Relaxed structures from a DFT study of W substituting for Ru at the Σ5 (310)[001] symmetric tilt grain boundary in CsCl-type RuAl

They can include metastable forms and reference structures, such as a clean host or a free molecule. Learned potentials proposed many of the starting structures, and made any amorphous part.

A slab (78 Al, 77 Ru and 1 W atoms, net moment 3.2 μB), relaxed in r2SCAN with the first 24 atoms held:
156
Lattice="8.9491 0 0 0 9.4332 0 0 0 37.64" pbc="T T F"
Al 0.002 8.624 17.707
Al 2.985 8.624 17.707
Al 5.968 8.624 17.707
Ru 1.493 3.805 18.046
Ru 4.476 3.805 18.046
Ru 7.459 3.805 18.046
Al 0.002 1.776 18.647
Al 2.985 1.776 18.647
Al 5.968 1.776 18.647
Ru 0.002 6.536 18.913
Ru 2.985 6.536 18.913
Ru 5.968 6.536 18.913
Ru 1.493 8.679 19.827
Ru 4.476 8.679 19.827
Ru 7.459 8.679 19.827
Al 0.002 4.094 20.071
Al 2.985 4.094 20.071
Al 5.968 4.094 20.071
Ru 1.493 5.921 20.908
Ru 4.476 5.921 20.908
Ru 7.459 5.921 20.908
Al 0.002 0.979 21.171
Al 2.985 0.979 21.171
Al 5.968 0.979 21.171
Ru 3.059 2.75 6.466
Ru 5.902 2.753 6.466
W 8.947 2.587 6.599
Ru 1.519 0.919 7.463
Ru 4.48 0.944 7.482
Ru 7.436 0.915 7.469
Al 3.008 5.389 7.593
Al 5.945 5.388 7.593
Al 0.003 5.462 7.619
Ru 1.475 3.587 8.355
Ru 4.477 3.553 8.41
Ru 7.479 3.587 8.358
Al 0.003 8.394 8.428
Al 3.02 8.391 8.438
Al 5.933 8.389 8.438
Ru 1.508 6.489 9.238
Ru 7.447 6.489 9.237
Ru 4.477 6.475 9.253
Al 0.003 1.706 9.431
Al 2.985 1.711 9.432
Al 5.968 1.711 9.434
Al 0.003 4.643 10.33
Al 2.988 4.635 10.341
Al 5.964 4.635 10.342
Ru 1.493 9.283 10.309
Ru 4.477 9.284 10.331
Ru 7.461 9.282 10.31
Ru 1.491 2.729 11.211
Ru 4.476 2.727 11.227
Ru 7.462 2.729 11.211
Al 0.003 7.405 11.208
Al 2.983 7.407 11.222
Al 5.971 7.407 11.223
Al 0.002 0.843 12.194
Al 2.979 0.843 12.198
Al 5.974 0.843 12.198
Ru 1.493 5.555 12.196
Ru 4.476 5.557 12.205
Ru 7.461 5.555 12.195
Al 0.002 3.639 13.092
Al 2.982 3.638 13.097
Al 5.97 3.638 13.097
Ru 1.49 8.379 13.119
Ru 4.476 8.381 13.123
Ru 7.463 8.379 13.119
Ru 1.492 1.786 14.086
Ru 4.476 1.784 14.087
Ru 7.46 1.786 14.085
Al 0.002 6.531 14.091
Al 2.982 6.534 14.093
Al 5.97 6.534 14.092
Ru 1.492 4.601 14.955
Ru 4.476 4.6 14.955
Ru 7.459 4.601 14.954
Al 0.002 9.309 14.995
Al 2.983 9.308 14.994
Al 5.97 9.308 14.994
Al 0.002 2.809 15.985
Al 2.984 2.809 15.984
Al 5.969 2.809 15.984
Ru 1.493 7.44 16.047
Ru 4.476 7.44 16.048
Ru 7.459 7.44 16.047
Al 0.001 5.48 16.72
Al 2.984 5.479 16.72
Al 5.968 5.479 16.72
Ru 1.494 0.942 16.873
Ru 4.476 0.942 16.873
Ru 7.459 0.942 16.873
Ru 1.493 2.96 21.758
Ru 4.476 2.96 21.757
Ru 7.459 2.96 21.758
Al 0.001 7.744 21.859
Al 2.985 7.744 21.859
Al 5.967 7.744 21.859
Al 0.002 4.818 22.831
Al 2.985 4.818 22.831
Al 5.968 4.818 22.831
Ru 1.493 0.104 22.896
Ru 4.476 0.104 22.896
Ru 7.459 0.104 22.896
Ru 1.493 6.716 23.721
Ru 4.476 6.716 23.721
Ru 7.459 6.716 23.721
Al 0.002 2.025 23.753
Al 2.985 2.025 23.753
Al 5.968 2.025 23.753
Ru 1.494 3.871 24.693
Ru 4.477 3.871 24.693
Ru 7.46 3.871 24.693
Al 0.002 8.561 24.753
Al 2.985 8.561 24.753
Al 5.968 8.561 24.753
Al 0.003 5.782 25.607
Al 2.986 5.782 25.607
Al 5.969 5.782 25.607
Ru 1.494 1.042 25.653
Ru 4.477 1.042 25.653
Ru 7.46 1.042 25.653
Al 0.003 2.914 26.589
Al 2.986 2.914 26.589
Al 5.969 2.914 26.589
Ru 1.494 7.639 26.611
Ru 4.477 7.639 26.611
Ru 7.46 7.639 26.611
Al 0.004 0.091 27.541
Al 2.987 0.091 27.541
Al 5.97 0.091 27.541
Ru 1.495 4.809 27.464
Ru 4.478 4.809 27.464
Ru 7.461 4.809 27.464
Ru 1.496 2.013 28.548
Ru 4.479 2.013 28.548
Ru 7.462 2.013 28.548
Al 0.003 6.653 28.464
Al 2.986 6.653 28.464
Al 5.969 6.653 28.464
Al 0.003 3.894 29.334
Al 2.986 3.894 29.334
Al 5.969 3.894 29.334
Ru 1.495 8.554 29.495
Ru 4.478 8.554 29.495
Ru 7.461 8.554 29.495
Al 0.003 0.944 30.169
Al 2.986 0.944 30.169
Al 5.969 0.944 30.169
Ru 1.495 5.667 30.341
Ru 4.479 5.667 30.341
Ru 7.462 5.667 30.341
Al 0.003 7.441 31.14
Al 2.986 7.441 31.14
Al 5.969 7.441 31.14

A slab (78 Al, 77 Ru and 1 W atoms, net moment 1.9 μB), relaxed in r2SCAN with the first 24 atoms held:
156
Lattice="8.9491 0 0 0 9.4332 0 0 0 37.64" pbc="T T F"
Al 0.002 8.624 17.707
Al 2.985 8.624 17.707
Al 5.968 8.624 17.707
Ru 1.493 3.805 18.046
Ru 4.476 3.805 18.046
Ru 7.459 3.805 18.046
Al 0.002 1.776 18.647
Al 2.985 1.776 18.647
Al 5.968 1.776 18.647
Ru 0.002 6.536 18.913
Ru 2.985 6.536 18.913
Ru 5.968 6.536 18.913
Ru 1.493 8.679 19.827
Ru 4.476 8.679 19.827
Ru 7.459 8.679 19.827
Al 0.002 4.094 20.071
Al 2.985 4.094 20.071
Al 5.968 4.094 20.071
Ru 1.493 5.921 20.908
Ru 4.476 5.921 20.908
Ru 7.459 5.921 20.908
Al 0.002 0.979 21.171
Al 2.985 0.979 21.171
Al 5.968 0.979 21.171
Ru 0.034 2.751 6.403
Ru 2.955 2.753 6.403
Ru 5.968 2.712 6.466
W 1.496 1.063 7.281
Ru 4.436 0.957 7.493
Ru 7.501 0.957 7.493
Al 5.968 5.34 7.594
Al 2.989 5.394 7.627
Al 8.948 5.394 7.628
Ru 1.494 3.544 8.379
Ru 4.459 3.524 8.371
Ru 7.478 3.524 8.371
Al 3.041 8.388 8.416
Al 5.968 8.419 8.416
Al 8.897 8.388 8.414
Ru 1.494 6.507 9.237
Ru 4.494 6.471 9.239
Ru 7.444 6.471 9.238
Al 5.968 1.701 9.441
Al 3.003 1.722 9.474
Al 8.934 1.722 9.474
Al 0.006 4.638 10.332
Al 2.981 4.638 10.332
Al 5.968 4.622 10.326
Ru 1.494 9.297 10.254
Ru 4.48 9.277 10.318
Ru 7.458 9.277 10.317
Ru 1.493 2.733 11.233
Ru 4.481 2.735 11.236
Ru 7.455 2.735 11.236
Al 0.001 7.409 11.209
Al 2.986 7.409 11.209
Al 5.969 7.402 11.219
Al 0.007 0.836 12.189
Al 2.98 0.836 12.188
Al 5.969 0.838 12.198
Ru 1.493 5.56 12.194
Ru 4.475 5.555 12.196
Ru 7.461 5.554 12.196
Al 0.005 3.642 13.103
Al 2.982 3.642 13.103
Al 5.968 3.644 13.11
Ru 1.493 8.382 13.113
Ru 4.475 8.379 13.12
Ru 7.461 8.379 13.12
Ru 1.493 1.78 14.086
Ru 4.474 1.782 14.084
Ru 7.461 1.782 14.084
Al 0.002 6.533 14.09
Al 2.985 6.533 14.09
Al 5.967 6.532 14.091
Ru 1.493 4.602 14.957
Ru 4.475 4.602 14.957
Ru 7.46 4.602 14.957
Al 0.002 9.306 14.993
Al 2.985 9.306 14.994
Al 5.968 9.307 14.993
Al 0.002 2.808 15.984
Al 2.985 2.808 15.984
Al 5.968 2.808 15.982
Ru 1.493 7.44 16.045
Ru 4.477 7.439 16.048
Ru 7.459 7.439 16.048
Al 0.002 5.481 16.722
Al 2.984 5.481 16.721
Al 5.968 5.479 16.721
Ru 1.493 0.942 16.873
Ru 4.477 0.942 16.872
Ru 7.459 0.942 16.872
Ru 1.493 2.959 21.758
Ru 4.476 2.959 21.758
Ru 7.46 2.959 21.758
Al 0.001 7.744 21.859
Al 2.985 7.744 21.859
Al 5.968 7.744 21.859
Al 0.002 4.818 22.831
Al 2.985 4.818 22.831
Al 5.968 4.818 22.831
Ru 1.493 0.104 22.896
Ru 4.476 0.104 22.896
Ru 7.459 0.104 22.896
Ru 1.493 6.716 23.721
Ru 4.476 6.716 23.721
Ru 7.459 6.716 23.721
Al 0.002 2.025 23.753
Al 2.985 2.025 23.753
Al 5.968 2.025 23.753
Ru 1.494 3.871 24.693
Ru 4.477 3.871 24.693
Ru 7.46 3.871 24.693
Al 0.002 8.561 24.753
Al 2.985 8.561 24.753
Al 5.968 8.561 24.753
Al 0.003 5.782 25.607
Al 2.986 5.782 25.607
Al 5.969 5.782 25.607
Ru 1.494 1.042 25.653
Ru 4.477 1.042 25.653
Ru 7.46 1.042 25.653
Al 0.003 2.914 26.589
Al 2.986 2.914 26.589
Al 5.969 2.914 26.589
Ru 1.494 7.639 26.612
Ru 4.477 7.639 26.612
Ru 7.46 7.639 26.612
Al 0.004 0.091 27.541
Al 2.987 0.091 27.541
Al 5.97 0.091 27.541
Ru 1.495 4.809 27.464
Ru 4.478 4.809 27.464
Ru 7.461 4.809 27.464
Ru 1.496 2.013 28.548
Ru 4.479 2.013 28.548
Ru 7.462 2.013 28.548
Al 0.003 6.653 28.464
Al 2.986 6.653 28.464
Al 5.969 6.653 28.464
Al 0.004 3.894 29.334
Al 2.986 3.894 29.334
Al 5.97 3.894 29.334
Ru 1.495 8.554 29.495
Ru 4.478 8.554 29.495
Ru 7.462 8.554 29.495
Al 0.003 0.944 30.169
Al 2.986 0.944 30.169
Al 5.969 0.944 30.169
Ru 1.496 5.667 30.341
Ru 4.479 5.667 30.341
Ru 7.462 5.667 30.341
Al 0.003 7.441 31.14
Al 2.986 7.441 31.14
Al 5.969 7.441 31.14

A slab (78 Al and 78 Ru atoms, net moment 4.1 μB), relaxed in r2SCAN with the first 24 atoms held:
156
Lattice="8.9491 0 0 0 9.4332 0 0 0 37.64" pbc="T T F"
Al 0.002 8.624 17.707
Al 2.985 8.624 17.707
Al 5.968 8.624 17.707
Ru 1.493 3.805 18.046
Ru 4.476 3.805 18.046
Ru 7.459 3.805 18.046
Al 0.002 1.776 18.647
Al 2.985 1.776 18.647
Al 5.968 1.776 18.647
Ru 0.002 6.536 18.913
Ru 2.985 6.536 18.913
Ru 5.968 6.536 18.913
Ru 1.493 8.679 19.827
Ru 4.476 8.679 19.827
Ru 7.459 8.679 19.827
Al 0.002 4.094 20.071
Al 2.985 4.094 20.071
Al 5.968 4.094 20.071
Ru 1.493 5.921 20.908
Ru 4.476 5.921 20.908
Ru 7.459 5.921 20.908
Al 0.002 0.979 21.171
Al 2.985 0.979 21.171
Al 5.968 0.979 21.171
Ru 0.004 2.755 6.494
Ru 2.988 2.756 6.494
Ru 5.968 2.756 6.494
Ru 1.496 0.966 7.484
Ru 4.478 0.968 7.484
Ru 7.461 0.966 7.484
Al 0.002 5.384 7.596
Al 2.985 5.385 7.596
Al 5.968 5.384 7.596
Ru 1.494 3.553 8.396
Ru 4.476 3.553 8.396
Ru 7.46 3.552 8.396
Al 0.003 8.409 8.424
Al 2.986 8.409 8.424
Al 5.968 8.409 8.424
Ru 1.494 6.487 9.228
Ru 4.478 6.486 9.228
Ru 7.461 6.487 9.228
Al 0.002 1.702 9.442
Al 2.984 1.702 9.443
Al 5.97 1.702 9.443
Al 0.002 4.645 10.336
Al 2.985 4.645 10.337
Al 5.969 4.645 10.337
Ru 1.494 9.276 10.315
Ru 4.477 9.276 10.314
Ru 7.46 9.276 10.315
Ru 1.493 2.733 11.223
Ru 4.476 2.733 11.223
Ru 7.46 2.733 11.223
Al 0.002 7.401 11.211
Al 2.985 7.401 11.211
Al 5.968 7.401 11.211
Al 0.002 0.843 12.195
Al 2.985 0.843 12.195
Al 5.968 0.843 12.195
Ru 1.493 5.556 12.2
Ru 4.476 5.556 12.2
Ru 7.46 5.556 12.2
Al 0.002 3.638 13.101
Al 2.985 3.638 13.1
Al 5.968 3.638 13.1
Ru 1.493 8.38 13.115
Ru 4.476 8.38 13.115
Ru 7.459 8.38 13.115
Ru 1.493 1.783 14.086
Ru 4.476 1.783 14.086
Ru 7.459 1.783 14.086
Al 0.002 6.536 14.092
Al 2.985 6.536 14.092
Al 5.968 6.536 14.092
Ru 1.493 4.602 14.955
Ru 4.476 4.602 14.955
Ru 7.459 4.602 14.955
Al 0.002 9.306 14.992
Al 2.985 9.306 14.992
Al 5.968 9.306 14.992
Al 0.002 2.809 15.983
Al 2.985 2.809 15.983
Al 5.968 2.809 15.983
Ru 1.493 7.44 16.048
Ru 4.476 7.44 16.048
Ru 7.459 7.44 16.048
Al 0.001 5.48 16.721
Al 2.984 5.48 16.721
Al 5.967 5.48 16.721
Ru 1.493 0.942 16.872
Ru 4.476 0.942 16.872
Ru 7.46 0.942 16.872
Ru 1.493 2.959 21.758
Ru 4.476 2.959 21.758
Ru 7.459 2.959 21.758
Al 0.001 7.744 21.859
Al 2.985 7.744 21.859
Al 5.968 7.744 21.859
Al 0.002 4.818 22.831
Al 2.985 4.818 22.831
Al 5.968 4.818 22.831
Ru 1.493 0.104 22.896
Ru 4.476 0.104 22.896
Ru 7.459 0.104 22.896
Ru 1.493 6.715 23.721
Ru 4.476 6.715 23.721
Ru 7.459 6.715 23.721
Al 0.002 2.025 23.753
Al 2.985 2.025 23.753
Al 5.968 2.025 23.753
Ru 1.494 3.871 24.693
Ru 4.477 3.871 24.693
Ru 7.46 3.871 24.693
Al 0.002 8.561 24.753
Al 2.985 8.561 24.753
Al 5.968 8.561 24.753
Al 0.003 5.782 25.607
Al 2.986 5.782 25.607
Al 5.969 5.782 25.607
Ru 1.494 1.042 25.653
Ru 4.477 1.042 25.653
Ru 7.46 1.042 25.653
Al 0.003 2.914 26.589
Al 2.986 2.914 26.589
Al 5.969 2.914 26.589
Ru 1.494 7.639 26.611
Ru 4.477 7.639 26.611
Ru 7.46 7.639 26.611
Al 0.004 0.091 27.541
Al 2.987 0.091 27.541
Al 5.97 0.091 27.541
Ru 1.495 4.809 27.464
Ru 4.478 4.809 27.464
Ru 7.461 4.809 27.464
Ru 1.496 2.012 28.547
Ru 4.479 2.012 28.548
Ru 7.462 2.012 28.548
Al 0.003 6.652 28.464
Al 2.986 6.652 28.464
Al 5.969 6.652 28.464
Al 0.003 3.893 29.334
Al 2.986 3.893 29.334
Al 5.97 3.893 29.334
Ru 1.495 8.553 29.495
Ru 4.478 8.553 29.495
Ru 7.462 8.553 29.495
Al 0.003 0.944 30.168
Al 2.986 0.944 30.168
Al 5.969 0.944 30.168
Ru 1.496 5.667 30.341
Ru 4.479 5.667 30.341
Ru 7.462 5.667 30.341
Al 0.003 7.44 31.139
Al 2.986 7.44 31.139
Al 5.969 7.44 31.139

A slab (78 Al, 77 Ru and 1 W atoms), relaxed in r2SCAN with the first 24 atoms held:
156
Lattice="8.9491 0 0 0 9.4332 0 0 0 37.64" pbc="T T F"
Al 0.002 8.624 17.707
Al 2.985 8.624 17.707
Al 5.968 8.624 17.707
Ru 1.493 3.805 18.046
Ru 4.476 3.805 18.046
Ru 7.459 3.805 18.046
Al 0.002 1.776 18.647
Al 2.985 1.776 18.647
Al 5.968 1.776 18.647
Ru 0.002 6.536 18.913
Ru 2.985 6.536 18.913
Ru 5.968 6.536 18.913
Ru 1.493 8.679 19.827
Ru 4.476 8.679 19.827
Ru 7.459 8.679 19.827
Al 0.002 4.094 20.071
Al 2.985 4.094 20.071
Al 5.968 4.094 20.071
Ru 1.493 5.921 20.908
Ru 4.476 5.921 20.908
Ru 7.459 5.921 20.908
Al 0.002 0.979 21.171
Al 2.985 0.979 21.171
Al 5.968 0.979 21.171
Ru 3.014 2.736 6.456
Ru 5.943 2.736 6.456
W 0.002 2.588 6.602
Ru 1.516 0.903 7.468
Ru 4.478 0.94 7.487
Ru 7.442 0.901 7.469
Al 3.011 5.394 7.604
Al 5.943 5.394 7.604
Al 0.002 5.462 7.621
Ru 1.478 3.588 8.354
Ru 4.478 3.553 8.395
Ru 7.477 3.587 8.354
Al 0.003 8.389 8.437
Al 3.023 8.392 8.441
Al 5.931 8.392 8.441
Ru 1.508 6.488 9.241
Ru 7.447 6.489 9.241
Ru 4.477 6.479 9.258
Al 0.003 1.704 9.429
Al 2.988 1.712 9.428
Al 5.966 1.711 9.428
Al 0.002 4.641 10.331
Al 2.993 4.632 10.339
Al 5.961 4.632 10.339
Ru 1.495 9.283 10.312
Ru 4.478 9.285 10.335
Ru 7.46 9.283 10.312
Ru 1.491 2.729 11.209
Ru 4.477 2.727 11.226
Ru 7.462 2.729 11.209
Al 0.003 7.406 11.212
Al 2.983 7.408 11.225
Al 5.97 7.408 11.225
Al 0.002 0.844 12.194
Al 2.98 0.844 12.199
Al 5.974 0.845 12.199
Ru 1.493 5.555 12.195
Ru 4.476 5.557 12.205
Ru 7.46 5.555 12.195
Al 0.002 3.639 13.091
Al 2.982 3.638 13.096
Al 5.971 3.638 13.096
Ru 1.491 8.38 13.121
Ru 4.476 8.381 13.124
Ru 7.463 8.38 13.121
Ru 1.491 1.786 14.085
Ru 4.476 1.785 14.087
Ru 7.461 1.787 14.085
Al 0.002 6.531 14.09
Al 2.982 6.534 14.093
Al 5.97 6.534 14.093
Ru 1.492 4.601 14.954
Ru 4.476 4.6 14.954
Ru 7.459 4.601 14.954
Al 0.002 9.309 14.995
Al 2.983 9.309 14.995
Al 5.97 9.309 14.995
Al 0.002 2.809 15.985
Al 2.984 2.809 15.984
Al 5.968 2.809 15.984
Ru 1.493 7.44 16.047
Ru 4.476 7.44 16.048
Ru 7.459 7.44 16.047
Al 0.001 5.48 16.72
Al 2.984 5.479 16.72
Al 5.968 5.479 16.72
Ru 1.494 0.942 16.873
Ru 4.476 0.942 16.873
Ru 7.459 0.942 16.873
Ru 1.493 2.96 21.758
Ru 4.476 2.96 21.757
Ru 7.46 2.96 21.758
Al 0.001 7.744 21.859
Al 2.985 7.744 21.859
Al 5.967 7.744 21.859
Al 0.002 4.818 22.831
Al 2.985 4.818 22.831
Al 5.968 4.818 22.831
Ru 1.493 0.104 22.896
Ru 4.476 0.104 22.896
Ru 7.459 0.104 22.896
Ru 1.493 6.716 23.721
Ru 4.476 6.716 23.721
Ru 7.459 6.716 23.721
Al 0.002 2.025 23.753
Al 2.985 2.025 23.753
Al 5.968 2.025 23.753
Ru 1.494 3.871 24.693
Ru 4.477 3.871 24.693
Ru 7.46 3.871 24.693
Al 0.002 8.561 24.753
Al 2.985 8.561 24.753
Al 5.968 8.561 24.753
Al 0.003 5.782 25.607
Al 2.986 5.782 25.607
Al 5.969 5.782 25.607
Ru 1.494 1.042 25.653
Ru 4.477 1.042 25.653
Ru 7.46 1.042 25.653
Al 0.003 2.914 26.589
Al 2.986 2.914 26.589
Al 5.969 2.914 26.589
Ru 1.494 7.639 26.611
Ru 4.477 7.639 26.611
Ru 7.46 7.639 26.611
Al 0.004 0.091 27.541
Al 2.987 0.091 27.541
Al 5.97 0.091 27.541
Ru 1.495 4.809 27.464
Ru 4.478 4.809 27.464
Ru 7.461 4.809 27.464
Ru 1.496 2.013 28.548
Ru 4.479 2.013 28.548
Ru 7.462 2.013 28.548
Al 0.003 6.653 28.464
Al 2.986 6.653 28.464
Al 5.969 6.653 28.464
Al 0.003 3.894 29.334
Al 2.986 3.894 29.334
Al 5.969 3.894 29.334
Ru 1.495 8.554 29.495
Ru 4.478 8.554 29.495
Ru 7.461 8.554 29.495
Al 0.003 0.944 30.169
Al 2.986 0.944 30.169
Al 5.969 0.944 30.169
Ru 1.496 5.667 30.341
Ru 4.479 5.667 30.341
Ru 7.462 5.667 30.341
Al 0.003 7.441 31.14
Al 2.986 7.441 31.14
Al 5.969 7.441 31.14
